Relaxed point defects in Si3N4 (P31c)

Each is one defect in a periodic cell, named by the atoms that it adds and removes. Nearby atoms may have rearranged, and its site needn't be the most stable one. Unless it was free, the lattice is the bulk crystal's, which may come from another functional.

Cd in place of one Si atom (CdN48Si35, charge -2), loosely relaxed in r2SCAN:
84
Lattice="3.8762 -6.7138 5.6191 -7.7524 0 5.6191 -3.8762 -6.7138 -5.6191" pbc="T T T"
N -3.88 -6.726 -3.976
N -2.638 -8.84 -2.625
N -6.324 -6.704 -2.592
N -2.623 -4.632 -2.587
N -1.538 -11.145 -1.327
N -5.128 -9.266 -1.338
N -8.802 -6.423 -1.302
N -1.035 -6.402 -1.27
N -1.173 -2.619 -1.283
Si -3.567 -8.488 -1.195
N -3.86 -6.773 -1.15
N -5.513 -4.489 -1.216
Si -5.492 -6.2 -1.132
Si -2.573 -5.616 -1.134
Si -1.368 -10.022 0
Si -6.196 -9.594 -0.022
Si -8.028 -7.29 -0.025
Si -0.148 -7.229 -0.003
Si -5.265 -3.225 -0.04
Si -2.336 -2.884 -0.021
N -2.778 -9.173 0.067
N -6.416 -6.775 0.188
N -2.701 -4.554 0.21
N -5.6 -9.021 1.527
N -8.815 -7.002 1.508
N -0.751 -6.825 1.473
N -1.696 -2.312 1.502
Si 0.314 -11.737 1.644
N -1.152 -10.844 1.552
Si -10.322 -7.846 1.628
Si -5.612 -7.266 1.638
Si -3.644 -4.92 1.641
N -5.027 -3.893 1.552
Si -1.634 -0.579 1.637
Cd -2.596 -7.78 1.672
N -4.196 -6.452 1.651
N -3.866 -11.195 2.523
N -7.757 -4.468 2.492
N 0.042 -4.409 2.583
Si -4.085 -12.875 2.808
Si -5.213 -10.141 2.808
Si -8.02 -6.158 2.815
Si -0.137 -6.112 2.805
Si -6.189 -3.787 2.798
Si 1.627 -3.807 2.829
Si -9.118 -3.449 2.808
Si -1.361 -3.43 2.796
Si -2.269 -10.58 2.882
N -6.491 -11.314 3.009
N 1.494 -6.668 3.032
N -2.631 -4.581 3.003
N -6.43 -6.753 3.055
N -6.553 -2.117 3.068
N -2.517 -9.014 3.357
N -5.068 -9.326 4.348
N -0.984 -6.362 4.333
N -5.566 -4.422 4.309
Si -6.436 -12.295 4.441
N -3.838 -6.735 4.422
Si -5.47 -6.166 4.38
Si 2.296 -6.132 4.447
Si -2.54 -5.597 4.406
Si -3.558 -8.456 4.51
Si -7.452 -1.711 4.468
N -7.776 -8.944 5.329
N -0.013 -8.918 5.264
N -3.915 -2.26 5.294
Si -6.211 -9.591 5.624
Si -0.209 -7.238 5.599
Si -5.245 -3.307 5.603
N -6.536 -11.295 5.837
N -6.221 -6.779 5.772
N 1.439 -6.72 5.826
N -2.664 -4.581 5.805
N -6.523 -2.146 5.837
N -2.688 -8.838 5.933
N -1.008 -7.022 7.147
N -5.025 -4.107 7.134
N -5.576 -9.03 7.162
Si -5.487 -7.289 7.247
Si -3.544 -5.011 7.24
Si -2.543 -7.83 7.299
N -3.85 -6.706 7.277
N -3.847 -6.729 10.101

Cd in place of one Si atom (CdN48Si35, atomic moments summing to 1.4 μB), loosely relaxed in r2SCAN:
84
Lattice="3.8762 -6.7138 5.6191 -7.7524 0 5.6191 -3.8762 -6.7138 -5.6191" pbc="T T T"
N -3.88 -6.727 -3.944
N -2.64 -8.839 -2.624
N -6.323 -6.705 -2.587
N -2.627 -4.625 -2.583
N -1.578 -11.145 -1.322
N -5.099 -9.294 -1.326
N -8.794 -6.416 -1.294
N -1.032 -6.403 -1.281
N -1.174 -2.618 -1.28
Si -3.567 -8.478 -1.211
N -5.515 -4.483 -1.22
N -3.863 -6.764 -1.069
Si -5.506 -6.188 -1.138
Si -2.56 -5.601 -1.139
Si -1.342 -10.042 -0.002
Si -6.197 -9.605 -0.018
Si -8.022 -7.284 -0.021
Si -0.138 -7.23 -0.039
Si -5.267 -3.228 -0.038
Si -2.334 -2.876 -0.023
N -2.747 -9.138 0.069
N -6.393 -6.769 0.2
N -2.701 -4.558 0.215
N -0.769 -6.769 1.442
N -5.581 -9.035 1.527
N -8.808 -7.001 1.509
N -5.048 -3.927 1.543
N -1.701 -2.313 1.507
N -1.154 -10.843 1.552
Si -10.317 -7.841 1.624
Si -5.646 -7.307 1.647
Si -3.628 -4.869 1.646
Si -1.636 -0.58 1.639
Si 0.316 -11.739 1.652
Cd -2.529 -7.824 1.692
N -4.157 -6.485 1.664
N -3.869 -11.201 2.516
N -7.762 -4.46 2.488
N 0.04 -4.421 2.562
Si -4.09 -12.882 2.81
Si -5.219 -10.16 2.813
Si -8.021 -6.142 2.8
Si -0.127 -6.116 2.829
Si -6.203 -3.779 2.801
Si 1.632 -3.804 2.812
Si -9.12 -3.44 2.811
Si -1.359 -3.429 2.786
Si -2.273 -10.611 2.876
N -6.502 -11.318 3.015
N 1.489 -6.681 3.032
N -2.629 -4.586 3.008
N -6.41 -6.725 3.051
N -6.556 -2.11 3.062
N -2.56 -9.029 3.335
N -5.079 -9.327 4.346
N -3.856 -6.73 4.342
N -0.993 -6.38 4.327
N -5.565 -4.405 4.308
Si -6.434 -12.3 4.447
Si -5.49 -6.133 4.396
Si -2.533 -5.592 4.413
Si -3.584 -8.465 4.518
Si 2.29 -6.144 4.452
Si -7.453 -1.708 4.468
N -7.775 -8.942 5.342
N -0.019 -8.926 5.264
N -3.9 -2.252 5.294
Si -6.206 -9.603 5.632
Si -0.211 -7.247 5.608
Si -5.24 -3.291 5.601
N -6.548 -11.297 5.841
N -6.229 -6.766 5.781
N 1.434 -6.724 5.83
N -2.664 -4.588 5.807
N -6.52 -2.137 5.837
N -2.683 -8.826 5.918
N -1.011 -7.022 7.148
N -5.023 -4.101 7.128
N -5.579 -9.029 7.159
Si -5.484 -7.295 7.249
N -3.854 -6.707 7.245
Si -3.547 -5.011 7.242
Si -2.543 -7.825 7.298
N -3.851 -6.726 10.101

Cd in place of one Si atom (CdN48Si35, charge +2), loosely relaxed in r2SCAN:
84
Lattice="3.8762 -6.7138 5.6191 -7.7524 0 5.6191 -3.8762 -6.7138 -5.6191" pbc="T T T"
N -3.848 -6.685 -4.007
N -2.696 -8.855 -2.684
N -6.3 -6.707 -2.579
N -2.622 -4.572 -2.605
N -1.686 -11.23 -1.41
Si -3.551 -8.376 -1.31
N -8.747 -6.369 -1.266
N -0.994 -6.28 -1.285
N -4.94 -9.393 -1.234
N -3.857 -6.698 -1.182
Si -5.504 -6.128 -1.15
Si -2.582 -5.53 -1.187
N -5.604 -4.401 -1.174
N -1.127 -2.632 -1.244
N -1.16 -8.495 -0.515
Si -6.166 -9.595 -0.001
Si -7.95 -7.268 -0.003
Si -2.281 -2.887 0.025
N -2.34 -8.542 0.061
Si -0.281 -7.041 0.085
Si -5.204 -3.272 0.056
N -6.3 -6.762 0.223
N -2.659 -4.571 0.228
Cd -3.029 -11.006 0.288
N -5.478 -9.035 1.516
N -8.756 -7.018 1.525
N -1.666 -2.302 1.548
Si 0.255 -11.666 1.638
Si -10.298 -7.812 1.592
Si -5.472 -7.295 1.637
N -1.015 -6.904 1.605
N -5.008 -4.087 1.572
Si -1.59 -0.565 1.64
N -1.155 -10.808 1.655
Si -2.488 -7.74 1.721
N -3.85 -6.703 1.653
Si -3.539 -4.994 1.661
N -3.815 -11.183 2.459
N -7.726 -4.473 2.475
N 0.034 -4.483 2.461
Si -4.062 -12.906 2.827
Si -5.208 -10.176 2.781
Si -7.939 -6.159 2.771
Si -6.156 -3.822 2.823
Si 1.618 -3.831 2.781
Si -1.303 -3.455 2.789
Si -2.186 -10.512 2.897
Si -0.163 -6.136 2.872
Si -9.069 -3.465 2.88
N -6.479 -11.316 3.007
N -2.625 -8.826 3.022
N 1.409 -6.838 3.007
N -6.315 -6.724 3.018
N -2.602 -4.585 3.041
N -6.525 -2.141 3.021
N -4.939 -9.368 4.327
Si -6.437 -12.316 4.418
Si -3.482 -8.371 4.446
N -0.99 -6.373 4.39
Si -5.499 -6.156 4.433
Si 2.292 -6.189 4.362
N -5.575 -4.426 4.356
Si -7.403 -1.717 4.448
N -3.858 -6.699 4.455
Si -2.538 -5.568 4.46
N 0.019 -8.965 5.318
N -3.844 -2.237 5.279
Si -0.201 -7.296 5.633
Si -5.201 -3.272 5.6
Si -5.668 -9.875 5.732
N -6.52 -11.283 5.818
N -2.602 -8.808 5.844
N -6.345 -6.874 5.787
N 1.444 -6.728 5.82
N -2.622 -4.57 5.849
N -6.457 -2.1 5.807
N -5.006 -4.093 7.111
N -5.464 -9.07 7.169
Si -5.489 -7.327 7.243
N -1.001 -7.017 7.165
N -3.874 -6.713 7.247
Si -3.555 -5.009 7.248
Si -2.54 -7.823 7.275
N -3.837 -6.742 10.045

Cd in place of one Si atom (CdN48Si35, charge +4), loosely relaxed in r2SCAN:
84
Lattice="3.8762 -6.7138 5.6191 -7.7524 0 5.6191 -3.8762 -6.7138 -5.6191" pbc="T T T"
N -3.871 -6.675 -4.008
N -2.716 -8.817 -2.64
N -6.343 -6.702 -2.568
N -2.646 -4.525 -2.563
N -8.772 -6.396 -1.251
N -1.06 -6.336 -1.291
N -5.015 -9.37 -1.241
Si -3.564 -8.39 -1.161
N -3.892 -6.684 -1.209
Si -2.621 -5.548 -1.173
N -5.624 -4.403 -1.188
N -1.252 -2.335 -1.235
Si -5.513 -6.123 -1.15
Si -6.169 -9.589 0.031
Si -7.929 -7.232 0.008
Si -5.255 -3.289 0.048
Si -0.299 -6.998 0.054
Si -2.376 -2.896 0.105
Cd -2.863 -11.014 0.196
N -2.693 -8.797 0.194
N -6.306 -6.736 0.237
N -2.643 -4.579 0.249
N -8.768 -6.965 1.52
N -5.027 -4.113 1.55
N -1.183 -10.857 1.643
N -5.577 -9.038 1.571
Si -2.577 -7.892 1.612
Si -5.492 -7.297 1.65
N -1.033 -7.026 1.561
N -1.696 -2.294 1.573
Si 0.25 -11.657 1.668
Si -10.29 -7.718 1.683
N -3.872 -6.727 1.677
Si -3.568 -5.046 1.666
Si -1.615 -0.553 1.696
Si 1.248 -3.527 2.036
N -3.845 -11.194 2.451
N -0.059 -4.476 2.456
N -7.766 -4.409 2.585
Si -4.094 -12.886 2.838
Si -5.221 -10.193 2.791
Si -0.228 -6.17 2.845
Si -7.968 -6.119 2.804
Si -6.138 -3.843 2.818
Si -2.23 -10.517 2.888
Si -9.127 -3.4 2.891
Si -1.431 -3.429 2.861
N -6.508 -11.354 3.04
N 1.406 -6.765 2.987
N -6.352 -6.696 3.02
N -2.619 -8.836 3.05
N -2.666 -4.598 3.057
N -6.459 -2.161 3.094
N -8.18 -9.503 4.067
N -4.951 -9.384 4.344
N -5.524 -4.436 4.327
Si -3.485 -8.392 4.45
Si 2.274 -7.128 4.379
N -1.01 -6.348 4.387
Si -5.499 -6.164 4.415
Si -6.442 -12.343 4.453
N -3.878 -6.726 4.486
Si -2.585 -5.577 4.473
Si -7.273 -1.795 4.536
N -8.104 -8.791 4.922
N -0.03 -8.953 5.333
N -3.846 -2.199 5.29
Si -5.052 -3.347 5.554
Si -0.289 -7.287 5.658
Si -5.616 -9.921 5.759
N -6.372 -6.773 5.793
N 1.405 -6.736 5.809
N -6.513 -11.31 5.85
N -2.644 -8.83 5.889
N -2.704 -4.563 5.858
N -6.508 -2.339 6.018
N -5.048 -4.169 7.09
N -5.513 -9.038 7.172
Si -5.507 -7.288 7.187
N -1.043 -7.006 7.184
Si -2.555 -7.844 7.311
N -3.888 -6.743 7.293
Si -3.572 -5.05 7.286
N -3.803 -6.838 10.118

Cd in place of one Si atom (CdN48Si35, charge -1, atomic moments summing to 0.7 μB), loosely relaxed in r2SCAN:
84
Lattice="3.8762 -6.7138 5.6191 -7.7524 0 5.6191 -3.8762 -6.7138 -5.6191" pbc="T T T"
N -3.846 -6.75 -3.986
N -2.683 -8.879 -2.607
N -6.343 -6.702 -2.575
N -2.557 -4.61 -2.581
N -5.037 -9.328 -1.297
N -8.785 -6.385 -1.261
N -1.027 -6.371 -1.263
N -1.144 -2.632 -1.268
Si -3.592 -8.359 -1.198
N -3.906 -6.643 -1.223
Si -5.529 -6.098 -1.156
Si -2.559 -5.569 -1.153
N -5.677 -4.378 -1.153
Cd -1.423 -10.136 -0.049
Si -6.165 -9.59 -0.005
Si -7.966 -7.251 0.002
Si -0.22 -7.204 0.015
Si -5.241 -3.241 0.04
Si -2.306 -2.88 0.005
N -2.806 -8.608 0.235
N -6.326 -6.731 0.232
N -2.674 -4.564 0.235
N -5.586 -9.016 1.547
N -8.767 -7.034 1.544
N -1.048 -7.011 1.534
N -1.688 -2.304 1.533
Si -10.296 -7.861 1.638
N -5.017 -4.044 1.559
Si -1.619 -0.558 1.647
Si 0.328 -11.757 1.706
Si -2.595 -7.788 1.657
Si -5.514 -7.279 1.659
N -3.911 -6.654 1.71
Si -3.57 -4.979 1.665
N -1.116 -10.971 1.847
N -0.028 -4.509 2.433
N -3.874 -11.172 2.51
N -7.723 -4.476 2.486
Si 1.55 -3.857 2.701
Si -4.095 -12.856 2.824
Si -5.226 -10.152 2.812
Si -7.976 -6.158 2.823
Si -0.225 -6.196 2.811
Si -6.17 -3.81 2.804
Si -9.069 -3.444 2.809
Si -1.345 -3.444 2.799
Si -2.303 -10.526 2.896
N -6.511 -11.307 3.035
N -2.661 -8.821 3.043
N 1.34 -6.903 3.02
N -6.335 -6.689 3.049
N -2.635 -4.583 3.046
N -6.539 -2.13 3.028
N 2.247 -4.66 3.978
N -4.986 -9.357 4.348
N -5.542 -4.384 4.316
N -1.028 -6.392 4.354
Si 2.241 -6.266 4.362
Si -6.463 -12.303 4.463
Si -3.547 -8.399 4.463
N -3.876 -6.699 4.483
Si -5.5 -6.112 4.454
Si -2.556 -5.575 4.465
Si -7.42 -1.723 4.461
N -7.54 -8.774 5.161
N -0.004 -8.942 5.317
N -3.852 -2.213 5.268
Si -6.132 -9.62 5.622
Si -0.218 -7.252 5.629
Si -5.19 -3.25 5.567
N 1.435 -6.743 5.822
N -2.657 -4.564 5.849
N -6.478 -2.125 5.826
N -6.567 -11.288 5.856
N -2.624 -8.779 5.859
N -6.321 -6.651 5.867
N -5.497 -9.046 7.133
N -5.028 -4.063 7.066
N -1.026 -6.994 7.164
Si -2.561 -7.803 7.281
Si -5.51 -7.316 7.25
N -3.891 -6.692 7.29
Si -3.582 -4.985 7.272
N -3.86 -6.762 10.077

Cd in place of one Si atom (CdN48Si35, charge +1, atomic moments summing to 0.7 μB), loosely relaxed in r2SCAN:
84
Lattice="3.8762 -6.7138 5.6191 -7.7524 0 5.6191 -3.8762 -6.7138 -5.6191" pbc="T T T"
N -3.843 -6.697 -4.008
N -2.638 -8.843 -2.648
N -6.31 -6.705 -2.585
N -2.614 -4.572 -2.609
N -1.664 -11.273 -1.445
N -8.754 -6.369 -1.271
N -1.002 -6.271 -1.293
N -1.127 -2.633 -1.251
N -4.915 -9.359 -1.233
Si -3.475 -8.349 -1.248
N -3.863 -6.676 -1.192
Si -5.5 -6.127 -1.16
Si -2.566 -5.532 -1.185
N -5.617 -4.397 -1.165
N -0.986 -8.706 -0.323
Si -6.152 -9.584 -0.012
Si -7.951 -7.261 -0.007
Si -0.329 -7.11 0.048
Si -2.282 -2.884 0.024
N -2.347 -8.598 0.11
Si -5.208 -3.268 0.057
N -6.301 -6.758 0.215
N -2.665 -4.562 0.227
Cd -2.949 -10.921 0.27
N -5.494 -9.028 1.517
N -8.755 -7.008 1.518
N -1.658 -2.3 1.548
Si 0.261 -11.679 1.648
Si -10.287 -7.818 1.606
Si -5.478 -7.286 1.635
N -1.043 -6.873 1.589
N -5.002 -4.08 1.574
Si -1.59 -0.563 1.638
N -1.153 -10.842 1.693
Si -2.497 -7.759 1.68
N -3.858 -6.699 1.657
Si -3.533 -4.993 1.66
N -3.82 -11.176 2.46
N -7.721 -4.466 2.458
N 0.042 -4.465 2.466
Si -4.068 -12.893 2.822
Si -5.21 -10.171 2.776
Si -7.953 -6.147 2.784
Si -0.176 -6.128 2.848
Si -6.159 -3.824 2.818
Si 1.633 -3.829 2.788
Si -1.29 -3.437 2.804
Si -2.198 -10.506 2.908
Si -9.067 -3.467 2.864
N -6.479 -11.319 3
N -2.632 -8.818 3.024
N 1.387 -6.856 2.996
N -6.323 -6.713 3.012
N -2.598 -4.569 3.044
N -6.522 -2.139 3.02
N -4.96 -9.356 4.32
Si 2.281 -6.211 4.348
Si -6.449 -12.316 4.416
Si -3.492 -8.367 4.444
N -0.994 -6.37 4.379
Si -5.519 -6.159 4.437
N -5.58 -4.424 4.355
Si -7.401 -1.723 4.45
N -3.868 -6.692 4.458
Si -2.54 -5.565 4.456
N 0.016 -8.958 5.324
N -3.841 -2.232 5.271
Si -0.203 -7.283 5.628
Si -5.197 -3.27 5.595
Si -5.757 -9.833 5.706
N -6.537 -11.286 5.814
N -2.608 -8.803 5.844
N -6.368 -6.894 5.773
N 1.446 -6.737 5.815
N -2.624 -4.562 5.843
N -6.458 -2.105 5.814
N -5.004 -4.089 7.102
N -5.48 -9.07 7.157
Si -5.512 -7.327 7.229
N -1.01 -7.006 7.159
N -3.888 -6.712 7.244
Si -3.558 -5.008 7.243
Si -2.548 -7.818 7.273
N -3.84 -6.755 10.04

Cd in place of one Si atom (CdN48Si35, charge +3, atomic moments summing to 0.7 μB), loosely relaxed in r2SCAN:
84
Lattice="3.8762 -6.7138 5.6191 -7.7524 0 5.6191 -3.8762 -6.7138 -5.6191" pbc="T T T"
N -3.872 -6.69 -4.017
N -2.725 -8.819 -2.659
N -6.343 -6.704 -2.569
N -2.627 -4.547 -2.579
N -5.017 -9.368 -1.267
N -8.778 -6.394 -1.26
N -1.054 -6.397 -1.302
N -1.248 -2.329 -1.268
Si -3.557 -8.395 -1.177
N -3.882 -6.687 -1.215
Si -5.502 -6.121 -1.154
Si -2.587 -5.568 -1.186
N -5.626 -4.402 -1.186
N -0.759 -9.617 -0.936
Si -6.16 -9.587 0.018
Si -7.925 -7.221 -0.002
Si -0.25 -7.113 0.009
Si -5.257 -3.284 0.043
Si -2.365 -2.902 0.07
Cd -2.847 -11.035 0.198
N -2.726 -8.815 0.199
N -6.298 -6.734 0.233
N -2.628 -4.584 0.23
N -1.013 -7.064 1.535
N -8.759 -6.971 1.511
N -5.013 -4.108 1.542
N -1.699 -2.297 1.549
N -5.575 -9.032 1.555
Si -2.567 -7.905 1.613
Si -5.483 -7.295 1.649
Si -3.556 -5.045 1.649
Si 0.257 -11.673 1.653
N -1.188 -10.888 1.673
Si -10.284 -7.722 1.669
N -3.858 -6.727 1.666
Si -1.616 -0.555 1.69
Si 1.264 -3.536 2.049
N -0.056 -4.481 2.438
N -3.861 -11.188 2.459
N -7.754 -4.414 2.592
Si -4.095 -12.881 2.837
Si -5.231 -10.167 2.806
Si -0.217 -6.182 2.812
Si -7.968 -6.127 2.807
Si -6.133 -3.84 2.806
Si -9.129 -3.4 2.809
Si -1.424 -3.43 2.838
Si -2.245 -10.521 2.894
N -6.339 -6.687 3.02
N 1.424 -6.734 2.987
N -2.653 -4.605 3.043
N -6.529 -11.318 3.055
N -2.64 -8.842 3.06
N -6.452 -2.156 3.075
N -4.997 -9.363 4.341
N -5.5 -4.419 4.31
Si 2.283 -7.123 4.373
N -1.001 -6.353 4.363
Si -5.485 -6.144 4.419
Si -6.446 -12.314 4.475
Si -3.532 -8.412 4.461
N -3.87 -6.724 4.482
Si -2.575 -5.584 4.463
Si -7.269 -1.791 4.515
N -7.675 -8.908 5.166
N -0.025 -8.956 5.316
N -3.835 -2.191 5.275
Si -5.052 -3.328 5.541
Si -6.029 -9.707 5.642
Si -0.288 -7.289 5.642
N -6.346 -6.692 5.81
N 1.404 -6.742 5.804
N -2.684 -4.563 5.849
N -6.532 -11.308 5.856
N -2.635 -8.819 5.879
N -6.497 -2.33 5.997
N -5.571 -9.008 7.137
N -5.028 -4.143 7.083
Si -5.499 -7.269 7.183
N -1.036 -7 7.172
Si -2.552 -7.837 7.297
N -3.875 -6.727 7.293
Si -3.558 -5.032 7.286
N -3.796 -6.836 10.107
